Relaxed structures: P42/nmc HfO2(001) on R-3c Ga2O3(0001)

5 cells of HfO2(001) on 3 of Ga2O3(0001), with [110] along [1-210]; the film is strained by +2.8% and −1.1% in the plane and −0.1% along its normal. The learned potential PET-MAD placed the film on the substrate, for up to three pairs of terminations. DFT then relaxed up to 6 Å on each side of the interface, with the rest of the substrate held and the rest of the film rigid, and the same atoms of each slab alone.

The interface (48 Ga, 35 Hf and 142 O atoms), relaxed in r2SCAN+rVV10:
225
Lattice="4.9855 0 0 -2.4927 12.9527 0 0 0 50.4" pbc="T T F"
Ga 0 2.878 7.38
Ga 2.492 7.196 7.38
Ga 0 11.513 7.38
O 1.554 0.06 7.515
O 4.154 1.317 7.516
O 1.766 2.94 7.514
O 4.047 4.377 7.515
O 1.662 5.635 7.516
O -0.726 7.258 7.514
O 1.554 8.695 7.515
O -0.831 9.952 7.516
O 1.766 11.575 7.514
Ga 2.492 1.438 8.404
Ga -0.001 5.756 8.404
Ga 2.492 10.073 8.404
Ga 4.985 0 8.757
Ga 2.492 4.318 8.757
Ga -0.001 8.635 8.757
O 3.268 0.107 9.754
O 0.952 1.434 9.755
O 3.258 2.776 9.754
O 0.775 4.424 9.754
O 3.445 5.751 9.755
O 0.765 7.094 9.754
O 3.268 8.742 9.754
O 0.952 10.069 9.755
O -1.727 11.411 9.754
Ga -0.001 2.879 10.611
Ga 2.492 7.196 10.611
Ga -0.001 11.514 10.611
Ga 2.493 1.44 11.173
Ga 0 5.757 11.173
Ga 2.493 10.075 11.173
O 4.229 1.568 12.004
O 1.513 2.878 12.004
O -0.756 4.188 12.004
O 1.736 5.886 12.004
O -0.98 7.196 12.004
O 1.736 8.506 12.004
O -0.756 10.204 12.004
O 1.513 11.514 12.004
O -0.756 12.823 12.004
Ga 0 0 12.829
Ga 2.493 4.318 12.829
Ga 0 8.635 12.829
Ga 0 2.878 13.417
Ga 2.493 7.196 13.417
Ga 0 11.514 13.417
O 3.473 0 14.241
O 0.756 1.31 14.241
O 3.249 3.008 14.241
O 0.98 4.318 14.241
O 3.249 5.628 14.241
O 0.756 7.325 14.241
O -1.513 8.635 14.241
O 0.756 9.945 14.241
O -1.736 11.643 14.241
Ga 2.493 1.439 15.065
Ga 0 5.757 15.065
Ga 2.493 10.074 15.065
Ga 0 0 15.654
Ga 2.493 4.318 15.654
Ga 0 8.635 15.654
O 1.736 0.129 16.478
O 4.005 1.439 16.478
O 1.736 2.749 16.478
O -0.756 4.447 16.478
O 1.513 5.757 16.478
O -0.756 7.067 16.478
O 1.736 8.764 16.478
O -0.98 10.074 16.478
O 1.736 11.384 16.478
Ga 0 2.878 17.302
Ga 2.493 7.196 17.302
Ga 0 11.514 17.302
Ga 2.493 1.439 17.891
Ga 0 5.757 17.891
Ga 2.493 10.074 17.891
O 0.742 1.55 18.711
O 3.463 2.87 18.69
O 0.752 4.193 18.677
O 3.243 5.897 18.722
O 0.979 7.211 18.722
O 3.254 8.496 18.724
O 0.784 10.197 18.727
O -1.497 11.507 18.708
O 0.776 12.818 18.702
Ga 2.469 4.315 19.503
Ga -0.001 8.646 19.532
Ga -2.477 12.922 19.54
Ga -0.041 2.85 20.08
Ga 2.529 7.198 20.145
Ga 0.045 11.522 20.139
O 3.961 4.299 20.841
O 1.597 0.04 20.942
O 1.677 3.04 20.863
O -0.704 9.942 20.909
O 4.193 1.305 20.987
O 1.683 5.677 20.962
O -0.661 7.307 20.999
O 1.775 11.674 20.985
O 1.656 8.607 21.075
Ga 2.444 1.569 21.785
Ga -0.077 5.631 21.764
Ga 2.631 10.1 21.982
Ga 0.037 0.027 22.336
Ga 2.424 4.372 22.334
Ga 0.187 8.652 22.328
O 3.208 2.83 23.038
O 3.453 5.758 23.039
O 1.028 1.418 23.109
O 0.723 4.437 23.092
O 1.036 10.126 23.098
O -1.645 11.492 23.107
O -1.415 8.844 23.24
Ga -0.042 2.837 23.557
O 3.582 0.125 23.707
Ga 0.063 11.512 23.67
Ga 2.839 7.287 23.772
O 1.003 7.487 23.896
O -0.365 2.253 25.361
O -1.267 7.071 25.446
O -0.312 11.82 25.493
O 2.019 4.28 25.568
O 1.927 9.591 25.646
Hf 3.399 0.566 25.788
Hf 0.567 8.165 25.822
Hf -1.77 10.774 26.541
Hf 3.009 5.619 26.62
Hf 0.865 3.147 26.687
O 2.087 1.524 27.037
O 2.117 12.513 26.973
O 1.388 6.851 27.085
O -0.547 9.246 27.214
O -0.514 4.469 27.46
O -0.572 11.895 28.098
O -0.28 2.032 28.161
O 1.96 4.429 28.197
O -1.058 6.803 28.2
O 2.192 9.983 28.215
Hf 0.96 0.579 28.817
Hf 0.626 5.968 28.925
Hf 3.331 8.522 29.074
Hf 3.455 3.292 29.209
Hf 0.85 11.07 29.199
O 2.05 1.898 29.914
O 1.865 7.29 29.92
O 2.112 12.479 29.979
O -0.266 4.615 30.132
O -0.368 9.724 30.089
O 2.283 4.429 30.721
O -0.521 7.23 30.653
O 2.112 9.777 30.708
O -0.328 12.277 30.67
O 4.459 2.124 30.751
Hf 3.445 0.592 31.674
Hf 0.953 3.182 31.674
Hf 3.445 5.773 31.674
Hf 0.953 8.364 31.674
Hf -1.54 10.954 31.674
O 2.203 1.89 32.699
O -0.29 4.481 32.699
O 2.203 7.071 32.699
O -0.29 9.662 32.699
O 2.203 12.252 32.699
O -0.29 1.891 33.223
O 2.203 4.481 33.223
O -0.29 7.072 33.223
O 2.203 9.662 33.223
O -0.29 12.253 33.223
Hf 0.953 0.592 34.248
Hf 3.445 3.183 34.248
Hf 0.953 5.773 34.248
Hf -1.54 8.364 34.248
Hf 0.953 10.954 34.248
O 2.203 1.885 35.273
O -0.29 4.476 35.273
O 2.203 7.066 35.273
O -0.29 9.657 35.273
O 2.203 12.247 35.273
O -0.291 1.886 35.797
O 2.202 4.477 35.797
O -0.291 7.067 35.797
O 2.202 9.658 35.797
O -0.291 12.248 35.797
Hf 3.445 0.592 36.822
Hf 0.953 3.182 36.822
Hf 3.445 5.773 36.822
Hf 0.953 8.364 36.822
Hf -1.54 10.954 36.822
O 2.213 1.901 37.82
O -0.279 4.492 37.82
O 2.213 7.082 37.82
O -0.279 9.672 37.82
O 2.214 12.263 37.82
O -0.281 1.895 38.443
O 2.212 4.486 38.443
O -0.281 7.076 38.443
O 2.212 9.667 38.443
O -0.281 12.257 38.443
Hf 0.945 0.583 39.428
Hf 3.438 3.173 39.428
Hf 0.945 5.764 39.428
Hf -1.548 8.354 39.428
Hf 0.945 10.945 39.428
O 2.211 1.864 40.385
O -0.282 4.454 40.385
O 2.211 7.045 40.385
O -0.282 9.635 40.385
O 2.211 12.226 40.385
O -0.28 1.858 41.144
O 2.213 4.448 41.144
O -0.28 7.039 41.144
O 2.213 9.63 41.144
O -0.28 12.22 41.144
Hf 3.454 0.567 42.059
Hf 0.961 3.157 42.059
Hf 3.454 5.748 42.059
Hf 0.961 8.338 42.059
Hf -1.532 10.929 42.059
O 2.209 1.862 42.987
O -0.283 4.453 42.987
O 2.209 7.043 42.987
O -0.283 9.634 42.987
O 2.209 12.224 42.987

The strained slab of P42/nmc HfO2(001) alone (35 Hf and 70 O atoms), relaxed in r2SCAN+rVV10:
105
Lattice="4.9855 0 0 -2.4927 12.9527 0 0 0 30.72" pbc="T T F"
O 0.211 2.385 6.606
O 2.703 4.975 6.607
O 0.211 7.566 6.606
O 2.703 10.156 6.607
O 0.21 12.747 6.607
Hf 3.994 1.112 7.506
Hf 1.501 3.702 7.507
Hf -0.991 6.293 7.506
Hf 1.501 8.883 7.507
Hf -0.992 11.474 7.507
O 2.583 2.239 8.391
O 0.09 4.83 8.391
O 2.583 7.42 8.391
O 0.09 10.011 8.391
O -2.403 12.602 8.391
O -0.062 2.019 9.291
O 2.429 4.607 9.293
O -0.063 7.199 9.291
O 2.429 9.789 9.292
O -0.065 12.379 9.292
Hf 0.976 0.526 10.225
Hf 3.469 3.117 10.225
Hf 0.976 5.707 10.225
Hf -1.516 8.298 10.225
Hf 0.976 10.888 10.226
O 2.294 1.787 11.187
O -0.199 4.378 11.187
O 2.294 6.968 11.187
O -0.2 9.559 11.188
O 2.293 12.149 11.187
O -0.211 1.781 11.827
O 2.282 4.371 11.827
O -0.211 6.962 11.827
O 2.281 9.553 11.827
O -0.211 12.143 11.827
Hf 3.444 0.571 12.817
Hf 0.952 3.162 12.817
Hf 3.444 5.752 12.817
Hf 0.951 8.343 12.817
Hf -1.541 10.933 12.817
O 2.201 1.87 13.842
O -0.291 4.46 13.842
O 2.201 7.051 13.842
O -0.291 9.641 13.842
O 2.201 12.232 13.842
O -0.291 1.87 14.367
O 2.202 4.461 14.367
O -0.291 7.051 14.367
O 2.202 9.642 14.367
O -0.291 12.232 14.367
Hf 0.951 0.572 15.392
Hf 3.444 3.162 15.392
Hf 0.951 5.753 15.392
Hf -1.541 8.343 15.392
Hf 0.951 10.934 15.392
O 2.202 1.864 16.416
O -0.291 4.455 16.416
O 2.202 7.045 16.416
O -0.291 9.636 16.416
O 2.201 12.226 16.416
O -0.292 1.865 16.941
O 2.201 4.456 16.941
O -0.292 7.046 16.941
O 2.201 9.637 16.941
O -0.292 12.228 16.941
Hf 3.444 0.571 17.965
Hf 0.952 3.162 17.965
Hf 3.444 5.752 17.965
Hf 0.951 8.343 17.965
Hf -1.541 10.933 17.965
O 2.212 1.88 18.963
O -0.28 4.471 18.963
O 2.212 7.061 18.963
O -0.28 9.652 18.963
O 2.212 12.242 18.963
O -0.282 1.874 19.587
O 2.21 4.465 19.587
O -0.282 7.056 19.587
O 2.21 9.646 19.587
O -0.282 12.237 19.587
Hf 0.944 0.562 20.571
Hf 3.436 3.153 20.571
Hf 0.944 5.743 20.571
Hf -1.549 8.334 20.571
Hf 0.944 10.924 20.571
O 2.209 1.843 21.528
O -0.283 4.434 21.528
O 2.209 7.024 21.528
O -0.283 9.615 21.528
O 2.209 12.205 21.528
O -0.281 1.837 22.287
O 2.212 4.428 22.287
O -0.281 7.018 22.287
O 2.212 9.609 22.287
O -0.281 12.199 22.287
Hf 3.453 0.546 23.202
Hf 0.96 3.136 23.202
Hf 3.453 5.727 23.202
Hf 0.96 8.318 23.202
Hf -1.533 10.908 23.202
O 2.208 1.841 24.13
O -0.284 4.432 24.13
O 2.208 7.022 24.13
O -0.284 9.613 24.13
O 2.208 12.204 24.13
